Relaxed structures from a DFT study of SiCl3N(CH3)2 adsorbed on Si-terminated NiSi2(111)

They can include metastable forms and reference structures, such as a clean host or a free molecule. Learned potentials proposed many of the starting structures, and made any amorphous part.

A slab (C2Cl3H6NNi36Si73), relaxed in rev-vdW-DF2 with the first 54 atoms held:
121
Lattice="11.5344 0 0 -5.7672 9.9891 0 0 0 30" pbc="T T F"
Si 0 2.22 6
Si 3.845 2.22 6
Si 7.69 2.22 6
Si -1.922 5.55 6
Si 1.922 5.55 6
Si 5.767 5.55 6
Si -3.845 8.879 6
Si 0 8.879 6
Si 3.845 8.879 6
Ni 1.922 1.11 6.785
Ni 5.767 1.11 6.785
Ni 9.612 1.11 6.785
Ni 0 4.44 6.785
Ni 3.845 4.44 6.785
Ni 7.69 4.44 6.785
Ni -1.922 7.769 6.785
Ni 1.922 7.769 6.785
Ni 5.767 7.769 6.785
Si 0 0 7.57
Si 3.845 0 7.57
Si 7.69 0 7.57
Si -1.922 3.33 7.57
Si 1.922 3.33 7.57
Si 5.767 3.33 7.57
Si -3.845 6.659 7.57
Si 0 6.659 7.57
Si 3.845 6.659 7.57
Si 1.922 1.11 9.139
Si 5.767 1.11 9.139
Si 9.612 1.11 9.139
Si 0 4.44 9.139
Si 3.845 4.44 9.139
Si 7.69 4.44 9.139
Si -1.922 7.769 9.139
Si 1.922 7.769 9.139
Si 5.767 7.769 9.139
Ni 0 0 9.924
Ni 3.845 0 9.924
Ni 7.69 0 9.924
Ni -1.922 3.33 9.924
Ni 1.922 3.33 9.924
Ni 5.767 3.33 9.924
Ni -3.845 6.659 9.924
Ni 0 6.659 9.924
Ni 3.845 6.659 9.924
Si 0 2.22 10.709
Si 3.845 2.22 10.709
Si 7.69 2.22 10.709
Si -1.922 5.55 10.709
Si 1.922 5.55 10.709
Si 5.767 5.55 10.709
Si -3.845 8.879 10.709
Si 0 8.879 10.709
Si 3.845 8.879 10.709
Si -1.888 3.31 12.271
Si 1.958 3.31 12.272
Si 5.803 3.311 12.271
Si -3.81 6.64 12.271
Si 0.034 6.64 12.272
Si 3.88 6.64 12.271
Si -5.733 9.97 12.271
Si -1.888 9.97 12.271
Si 1.956 9.97 12.272
Ni 0.037 2.199 13.067
Ni 3.885 2.199 13.066
Ni 7.727 2.2 13.064
Ni -1.886 5.528 13.064
Ni 1.96 5.529 13.064
Ni 5.805 5.529 13.064
Ni -3.808 8.858 13.063
Ni 0.036 8.859 13.063
Ni 3.883 8.859 13.062
Si 1.963 1.088 13.849
Si -1.882 7.748 13.85
Si 5.806 7.747 13.85
Si 5.81 1.086 13.857
Si 9.651 1.087 13.853
Si 0.04 4.419 13.851
Si 3.885 4.418 13.85
Si 7.729 4.417 13.851
Si 1.962 7.749 13.851
Si 0.053 2.189 15.445
Si 3.906 2.188 15.445
Si 7.746 2.192 15.445
Si -1.867 5.519 15.443
Si 1.978 5.52 15.442
Si 5.824 5.518 15.441
Si -3.788 8.849 15.441
Si 0.054 8.848 15.445
Si 3.902 8.848 15.441
Ni 1.98 1.081 16.156
Ni 5.831 1.076 16.167
Ni 9.665 1.076 16.162
Ni 0.056 4.409 16.159
Ni 3.9 4.409 16.158
Ni 7.745 4.411 16.158
Ni -1.867 7.739 16.156
Ni 1.978 7.741 16.157
Ni 5.824 7.737 16.158
Si -1.867 3.301 16.884
Si 1.978 3.3 16.881
Si 5.821 3.301 16.883
Si -3.788 6.629 16.884
Si 0.057 6.63 16.883
Si 3.901 6.629 16.877
Si -5.708 9.955 16.876
Si -1.866 9.96 16.882
Si 1.984 9.951 16.901
H 7.822 2.272 19.233
H 9.955 1.179 19.357
H 6.349 1.46 19.822
N 8.134 0.323 19.96
C 7.42 1.605 20.014
Cl -0.282 8.743 19.963
H 4.335 9.526 20.032
C 9.58 0.497 20.138
Cl 2.698 7.262 20.297
Si 1.617 8.951 20.692
H 7.549 2.103 20.993
H 9.819 0.932 21.126
Cl 1.48 9.15 22.737

A slab (C2Cl3H6NNi36Si73), relaxed in rev-vdW-DF2 with the first 54 atoms held:
121
Lattice="11.5344 0 0 -5.7672 9.9891 0 0 0 30" pbc="T T F"
Si 0 2.22 6
Si 3.845 2.22 6
Si 7.69 2.22 6
Si -1.922 5.55 6
Si 1.922 5.55 6
Si 5.767 5.55 6
Si -3.845 8.879 6
Si 0 8.879 6
Si 3.845 8.879 6
Ni 1.922 1.11 6.785
Ni 5.767 1.11 6.785
Ni 9.612 1.11 6.785
Ni 0 4.44 6.785
Ni 3.845 4.44 6.785
Ni 7.69 4.44 6.785
Ni -1.922 7.769 6.785
Ni 1.922 7.769 6.785
Ni 5.767 7.769 6.785
Si 0 0 7.57
Si 3.845 0 7.57
Si 7.69 0 7.57
Si -1.922 3.33 7.57
Si 1.922 3.33 7.57
Si 5.767 3.33 7.57
Si -3.845 6.659 7.57
Si 0 6.659 7.57
Si 3.845 6.659 7.57
Si 1.922 1.11 9.139
Si 5.767 1.11 9.139
Si 9.612 1.11 9.139
Si 0 4.44 9.139
Si 3.845 4.44 9.139
Si 7.69 4.44 9.139
Si -1.922 7.769 9.139
Si 1.922 7.769 9.139
Si 5.767 7.769 9.139
Ni 0 0 9.924
Ni 3.845 0 9.924
Ni 7.69 0 9.924
Ni -1.922 3.33 9.924
Ni 1.922 3.33 9.924
Ni 5.767 3.33 9.924
Ni -3.845 6.659 9.924
Ni 0 6.659 9.924
Ni 3.845 6.659 9.924
Si 0 2.22 10.709
Si 3.845 2.22 10.709
Si 7.69 2.22 10.709
Si -1.922 5.55 10.709
Si 1.922 5.55 10.709
Si 5.767 5.55 10.709
Si -3.845 8.879 10.709
Si 0 8.879 10.709
Si 3.845 8.879 10.709
Si -1.889 3.311 12.272
Si 1.955 3.31 12.271
Si 5.8 3.31 12.271
Si -3.812 6.64 12.271
Si 0.033 6.64 12.271
Si 3.878 6.64 12.271
Si -5.734 9.969 12.271
Si -1.889 9.969 12.272
Si 1.956 9.969 12.271
Ni 0.036 2.198 13.066
Ni 3.88 2.199 13.063
Ni 7.725 2.198 13.064
Ni -1.887 5.531 13.067
Ni 1.959 5.528 13.064
Ni 5.803 5.528 13.063
Ni -3.809 8.858 13.064
Ni 0.037 8.857 13.063
Ni 3.881 8.857 13.064
Si 0.038 4.418 13.85
Si 1.962 1.087 13.853
Si 5.804 1.087 13.851
Si 9.649 1.087 13.85
Si 3.883 4.417 13.85
Si 7.728 4.417 13.85
Si -1.884 7.75 13.857
Si 1.96 7.747 13.85
Si 5.806 7.747 13.851
Si 0.055 2.186 15.445
Si 3.898 2.189 15.442
Si 7.743 2.186 15.441
Si -1.869 5.522 15.445
Si 1.976 5.518 15.441
Si 5.821 5.518 15.441
Si -3.794 8.847 15.445
Si 0.056 8.846 15.445
Si 3.899 8.847 15.442
Ni 1.98 1.076 16.162
Ni 5.819 1.076 16.157
Ni 9.665 1.078 16.158
Ni 0.052 4.408 16.157
Ni 3.899 4.409 16.158
Ni 7.744 4.406 16.157
Ni -1.869 7.745 16.167
Ni 1.977 7.736 16.156
Ni 5.82 7.735 16.158
Si -1.869 3.297 16.881
Si 1.977 3.302 16.878
Si 5.82 3.298 16.877
Si -3.792 6.625 16.882
Si 0.052 6.628 16.883
Si 3.898 6.628 16.884
Si -5.716 9.955 16.883
Si -1.866 9.966 16.901
Si 1.975 9.958 16.883
H -3.908 8.83 19.232
H 1.696 1.234 19.36
H -2.45 7.986 19.813
N 3.364 0.113 19.97
Cl 0.31 8.645 19.966
C -3.129 8.826 20.013
H 3.016 2.203 20.062
C 2.465 1.258 20.15
Cl 5.801 1.973 20.303
Si 4.917 0.174 20.698
H -3.621 8.669 20.99
H 1.958 1.225 21.133
Cl -0.944 9.942 22.744

A slab (C2Cl3H6NNi36Si73), relaxed in rev-vdW-DF2 with the first 54 atoms held:
121
Lattice="11.5344 0 0 -5.7672 9.9891 0 0 0 30" pbc="T T F"
Si 0 2.22 6
Si 3.845 2.22 6
Si 7.69 2.22 6
Si -1.922 5.55 6
Si 1.922 5.55 6
Si 5.767 5.55 6
Si -3.845 8.879 6
Si 0 8.879 6
Si 3.845 8.879 6
Ni 1.922 1.11 6.785
Ni 5.767 1.11 6.785
Ni 9.612 1.11 6.785
Ni 0 4.44 6.785
Ni 3.845 4.44 6.785
Ni 7.69 4.44 6.785
Ni -1.922 7.769 6.785
Ni 1.922 7.769 6.785
Ni 5.767 7.769 6.785
Si 0 0 7.57
Si 3.845 0 7.57
Si 7.69 0 7.57
Si -1.922 3.33 7.57
Si 1.922 3.33 7.57
Si 5.767 3.33 7.57
Si -3.845 6.659 7.57
Si 0 6.659 7.57
Si 3.845 6.659 7.57
Si 1.922 1.11 9.139
Si 5.767 1.11 9.139
Si 9.612 1.11 9.139
Si 0 4.44 9.139
Si 3.845 4.44 9.139
Si 7.69 4.44 9.139
Si -1.922 7.769 9.139
Si 1.922 7.769 9.139
Si 5.767 7.769 9.139
Ni 0 0 9.924
Ni 3.845 0 9.924
Ni 7.69 0 9.924
Ni -1.922 3.33 9.924
Ni 1.922 3.33 9.924
Ni 5.767 3.33 9.924
Ni -3.845 6.659 9.924
Ni 0 6.659 9.924
Ni 3.845 6.659 9.924
Si 0 2.22 10.709
Si 3.845 2.22 10.709
Si 7.69 2.22 10.709
Si -1.922 5.55 10.709
Si 1.922 5.55 10.709
Si 5.767 5.55 10.709
Si -3.845 8.879 10.709
Si 0 8.879 10.709
Si 3.845 8.879 10.709
Si -1.888 3.31 12.271
Si 1.956 3.31 12.271
Si 5.801 3.31 12.272
Si -3.811 6.64 12.272
Si 0.034 6.64 12.271
Si 3.879 6.64 12.271
Si -5.732 9.969 12.271
Si -1.889 9.969 12.271
Si 1.957 9.969 12.272
Ni 0.037 2.199 13.064
Ni 3.88 2.198 13.064
Ni 7.726 2.198 13.064
Ni -1.885 5.528 13.063
Ni 1.958 5.528 13.063
Ni 5.803 5.528 13.063
Ni -3.808 8.859 13.064
Ni 0.036 8.858 13.067
Ni 3.884 8.858 13.066
Si 0.039 4.417 13.85
Si 3.884 4.417 13.849
Si 1.962 7.746 13.849
Si 1.961 1.086 13.852
Si 5.806 1.088 13.851
Si 9.651 1.087 13.851
Si 7.728 4.418 13.851
Si -1.885 7.746 13.854
Si 5.809 7.745 13.857
Si 0.055 2.187 15.442
Si 3.899 2.187 15.443
Si 7.744 2.188 15.442
Si -1.866 5.516 15.442
Si 1.978 5.518 15.44
Si 5.82 5.516 15.444
Si -3.789 8.85 15.445
Si 0.051 8.846 15.445
Si 3.905 8.846 15.445
Ni 1.977 1.079 16.159
Ni 5.822 1.078 16.159
Ni 9.666 1.078 16.158
Ni 0.056 4.407 16.158
Ni 3.898 4.407 16.154
Ni 7.744 4.409 16.157
Ni -1.872 7.733 16.164
Ni 1.979 7.739 16.155
Ni 5.83 7.734 16.167
Si -1.867 3.299 16.878
Si 1.979 3.299 16.884
Si 5.822 3.298 16.883
Si -3.786 6.618 16.902
Si 0.059 6.625 16.875
Si 3.9 6.629 16.88
Si -5.714 9.958 16.884
Si -1.868 9.958 16.886
Si 1.977 9.958 16.881
H -3.696 8.877 19.246
H -1.598 7.722 19.355
H 6.339 8.098 19.817
N -3.442 6.909 19.947
Cl 5.4 5.413 19.962
H -1.496 6.069 20.011
C -4.121 8.211 20.016
C -1.992 7.042 20.128
Cl 8.337 3.849 20.279
Si 7.308 5.568 20.68
H -3.983 8.691 21.002
H -1.741 7.459 21.121
Cl 7.188 5.77 22.726

A slab (C2Cl3H6NNi36Si73), relaxed in rev-vdW-DF2 with the first 54 atoms held:
121
Lattice="11.5344 0 0 -5.7672 9.9891 0 0 0 30" pbc="T T F"
Si 0 2.22 6
Si 3.845 2.22 6
Si 7.69 2.22 6
Si -1.922 5.55 6
Si 1.922 5.55 6
Si 5.767 5.55 6
Si -3.845 8.879 6
Si 0 8.879 6
Si 3.845 8.879 6
Ni 1.922 1.11 6.785
Ni 5.767 1.11 6.785
Ni 9.612 1.11 6.785
Ni 0 4.44 6.785
Ni 3.845 4.44 6.785
Ni 7.69 4.44 6.785
Ni -1.922 7.769 6.785
Ni 1.922 7.769 6.785
Ni 5.767 7.769 6.785
Si 0 0 7.57
Si 3.845 0 7.57
Si 7.69 0 7.57
Si -1.922 3.33 7.57
Si 1.922 3.33 7.57
Si 5.767 3.33 7.57
Si -3.845 6.659 7.57
Si 0 6.659 7.57
Si 3.845 6.659 7.57
Si 1.922 1.11 9.139
Si 5.767 1.11 9.139
Si 9.612 1.11 9.139
Si 0 4.44 9.139
Si 3.845 4.44 9.139
Si 7.69 4.44 9.139
Si -1.922 7.769 9.139
Si 1.922 7.769 9.139
Si 5.767 7.769 9.139
Ni 0 0 9.924
Ni 3.845 0 9.924
Ni 7.69 0 9.924
Ni -1.922 3.33 9.924
Ni 1.922 3.33 9.924
Ni 5.767 3.33 9.924
Ni -3.845 6.659 9.924
Ni 0 6.659 9.924
Ni 3.845 6.659 9.924
Si 0 2.22 10.709
Si 3.845 2.22 10.709
Si 7.69 2.22 10.709
Si -1.922 5.55 10.709
Si 1.922 5.55 10.709
Si 5.767 5.55 10.709
Si -3.845 8.879 10.709
Si 0 8.879 10.709
Si 3.845 8.879 10.709
Si -1.888 3.31 12.271
Si 1.957 3.31 12.271
Si 5.801 3.31 12.272
Si -3.811 6.64 12.271
Si 0.034 6.64 12.272
Si 3.878 6.639 12.271
Si -5.733 9.969 12.271
Si -1.889 9.97 12.271
Si 1.956 9.969 12.271
Ni 0.037 2.198 13.064
Ni 3.881 2.198 13.064
Ni 7.727 2.198 13.063
Ni -1.886 5.528 13.064
Ni 1.959 5.527 13.066
Ni 5.803 5.529 13.063
Ni -3.809 8.858 13.064
Ni 0.036 8.86 13.067
Ni 3.882 8.858 13.063
Si 9.65 1.088 13.849
Si 1.961 7.747 13.849
Si 1.962 1.087 13.852
Si 5.806 1.091 13.857
Si 0.038 4.416 13.851
Si 3.885 4.416 13.854
Si 7.728 4.416 13.851
Si -1.884 7.747 13.85
Si 5.806 7.746 13.85
Si 0.056 2.188 15.443
Si 3.897 2.187 15.445
Si 7.747 2.186 15.444
Si -1.868 5.516 15.442
Si 1.979 5.515 15.445
Si 5.822 5.519 15.442
Si -3.79 8.848 15.442
Si 3.899 8.847 15.44
Si 0.053 8.852 15.444
Ni 1.977 1.076 16.159
Ni 5.821 1.086 16.167
Ni 9.668 1.076 16.154
Ni 0.055 4.407 16.159
Ni 3.905 4.405 16.163
Ni 7.743 4.406 16.157
Ni -1.867 7.736 16.158
Ni 1.975 7.738 16.156
Ni 5.823 7.738 16.158
Si -1.868 3.298 16.883
Si 1.976 3.296 16.885
Si 5.827 3.306 16.902
Si -3.791 6.628 16.878
Si 0.054 6.627 16.881
Si 3.9 6.632 16.876
Si -5.714 9.958 16.884
Si -1.868 9.955 16.884
Si 1.976 9.957 16.88
H 3.804 2.248 19.238
H 3.74 4.643 19.355
H 5.229 1.346 19.816
Cl 8.02 1.891 19.96
C 4.589 2.216 20.013
N 5.369 3.459 19.952
H 5.11 5.563 20.023
C 4.521 4.643 20.132
Cl 7.886 5.216 20.287
Si 6.923 3.457 20.684
H 4.099 2.09 20.996
H 4.028 4.644 21.122
Cl 6.812 3.244 22.73

A slab (C2Cl3H6NNi36Si73), relaxed in rev-vdW-DF2 with the first 54 atoms held:
121
Lattice="11.5344 0 0 -5.7672 9.9891 0 0 0 30" pbc="T T F"
Si 0 2.22 6
Si 3.845 2.22 6
Si 7.69 2.22 6
Si -1.922 5.55 6
Si 1.922 5.55 6
Si 5.767 5.55 6
Si -3.845 8.879 6
Si 0 8.879 6
Si 3.845 8.879 6
Ni 1.922 1.11 6.785
Ni 5.767 1.11 6.785
Ni 9.612 1.11 6.785
Ni 0 4.44 6.785
Ni 3.845 4.44 6.785
Ni 7.69 4.44 6.785
Ni -1.922 7.769 6.785
Ni 1.922 7.769 6.785
Ni 5.767 7.769 6.785
Si 0 0 7.57
Si 3.845 0 7.57
Si 7.69 0 7.57
Si -1.922 3.33 7.57
Si 1.922 3.33 7.57
Si 5.767 3.33 7.57
Si -3.845 6.659 7.57
Si 0 6.659 7.57
Si 3.845 6.659 7.57
Si 1.922 1.11 9.139
Si 5.767 1.11 9.139
Si 9.612 1.11 9.139
Si 0 4.44 9.139
Si 3.845 4.44 9.139
Si 7.69 4.44 9.139
Si -1.922 7.769 9.139
Si 1.922 7.769 9.139
Si 5.767 7.769 9.139
Ni 0 0 9.924
Ni 3.845 0 9.924
Ni 7.69 0 9.924
Ni -1.922 3.33 9.924
Ni 1.922 3.33 9.924
Ni 5.767 3.33 9.924
Ni -3.845 6.659 9.924
Ni 0 6.659 9.924
Ni 3.845 6.659 9.924
Si 0 2.22 10.709
Si 3.845 2.22 10.709
Si 7.69 2.22 10.709
Si -1.922 5.55 10.709
Si 1.922 5.55 10.709
Si 5.767 5.55 10.709
Si -3.845 8.879 10.709
Si 0 8.879 10.709
Si 3.845 8.879 10.709
Si -1.889 3.31 12.271
Si 1.957 3.311 12.272
Si 5.801 3.309 12.271
Si -3.811 6.64 12.271
Si 0.034 6.64 12.271
Si 3.879 6.64 12.271
Si -5.733 9.969 12.271
Si -1.888 9.969 12.271
Si 1.956 9.969 12.272
Ni 0.037 2.199 13.064
Ni 3.882 2.198 13.066
Ni 7.726 2.199 13.063
Ni -1.886 5.529 13.064
Ni 1.958 5.531 13.067
Ni 5.804 5.528 13.063
Ni -3.807 8.857 13.064
Ni 0.036 8.858 13.065
Ni 3.882 8.857 13.062
Si 3.884 4.418 13.849
Si 7.729 4.417 13.85
Si 5.806 7.747 13.849
Si 1.961 1.087 13.851
Si 5.808 1.087 13.854
Si 9.65 1.087 13.851
Si 0.039 4.417 13.851
Si -1.882 7.747 13.852
Si 1.962 7.75 13.857
Si 0.055 2.187 15.442
Si 3.902 2.186 15.445
Si 7.745 2.19 15.442
Si -1.867 5.518 15.442
Si 1.976 5.522 15.444
Si 5.822 5.517 15.44
Si -3.788 8.847 15.443
Si 0.053 8.847 15.445
Si 3.902 8.846 15.444
Ni 1.978 1.078 16.159
Ni 5.828 1.076 16.163
Ni 9.666 1.076 16.157
Ni 0.056 4.407 16.158
Ni 3.898 4.408 16.156
Ni 7.745 4.409 16.158
Ni -1.867 7.736 16.159
Ni 1.977 7.746 16.167
Ni 5.824 7.736 16.154
Si -1.869 3.298 16.878
Si 1.977 3.297 16.881
Si 5.823 3.303 16.876
Si -3.791 6.628 16.884
Si 0.055 6.626 16.884
Si 3.899 6.628 16.88
Si -5.713 9.957 16.882
Si -1.868 9.956 16.886
Si 1.983 9.965 16.902
H -0.028 8.903 19.241
H 5.671 1.308 19.355
H 1.399 8.004 19.817
N 7.304 0.128 19.951
H 7.041 2.232 20.02
Cl 4.19 8.553 19.962
C 0.758 8.873 20.015
C 6.454 1.311 20.132
Cl 9.817 1.889 20.285
Si 8.857 0.129 20.684
H 0.269 8.746 20.998
H 5.963 1.313 21.122
Cl 2.979 9.909 22.73
